Relaxed structures from a DFT study of the etch step (*Si)2SiBr2 → the surface without it + SiBr2(g) (SiBr2 leaving; once the site has reacted with 1 HBr) on Si(111), with one Br on each top Si atom

They can include metastable forms and reference structures, such as a clean host or a free molecule. Learned potentials proposed many of the starting structures, and made any amorphous part.

A slab (Br8H10Si53), relaxed in r2SCAN+rVV10 with the first 27 atoms held:
71
Lattice="11.531 0 0 -5.7655 9.9861 0 0 0 27.5" pbc="T T F"
H 1.922 1.11 6
H 5.765 1.11 6
H 9.609 1.11 6
H 0 4.438 6
H 3.844 4.438 6
H 7.687 4.438 6
H -1.922 7.767 6
H 1.922 7.767 6
H 5.766 7.767 6
Si 1.922 1.11 7.496
Si 5.765 1.11 7.496
Si 9.609 1.11 7.496
Si 0 4.438 7.496
Si 3.844 4.438 7.496
Si 7.687 4.438 7.496
Si -1.922 7.767 7.496
Si 1.922 7.767 7.496
Si 5.766 7.767 7.496
Si 0 0 8.28
Si 3.844 0 8.28
Si 7.687 0 8.28
Si -1.922 3.329 8.28
Si 1.922 3.329 8.28
Si 5.766 3.329 8.28
Si -3.844 6.657 8.28
Si 0 6.657 8.28
Si 3.844 6.657 8.28
Si 0.007 0.008 10.627
Si 7.681 0.009 10.627
Si -1.921 3.327 10.632
Si 1.934 3.338 10.631
Si 5.754 3.339 10.631
Si 0.007 6.645 10.64
Si 7.683 6.645 10.641
Si 3.843 6.686 10.601
Si -1.921 9.978 10.631
Si 0.013 2.227 11.414
Si 3.845 2.21 11.423
Si 7.676 2.228 11.415
Si -1.921 5.54 11.437
Si 1.963 5.559 11.426
Si 5.724 5.56 11.425
Si -3.846 8.863 11.416
Si 0.004 8.863 11.416
Si 3.844 8.901 11.412
Si 3.851 2.035 13.77
Si 0.06 2.24 13.769
Si 7.634 2.237 13.77
Si -1.921 5.473 13.794
Si 2.292 5.572 13.755
Si 5.405 5.575 13.756
Si -3.858 8.776 13.769
Si 0.02 8.774 13.768
Si 3.845 8.999 13.767
H 3.862 3.363 14.435
Si 1.901 1.001 14.54
Si 5.794 0.993 14.539
Si 9.613 1.23 14.544
Si 0.225 4.46 14.519
Si 7.467 4.459 14.52
Si -1.92 7.687 14.545
Si 2.003 7.76 14.515
Si 5.687 7.763 14.522
Br 0.133 4.437 16.746
Br 7.553 4.442 16.747
Br 1.966 7.733 16.745
Br 5.726 7.743 16.75
Br 1.947 1.103 16.764
Br 5.745 1.101 16.763
Br 9.611 1.161 16.769
Br -1.919 7.723 16.772
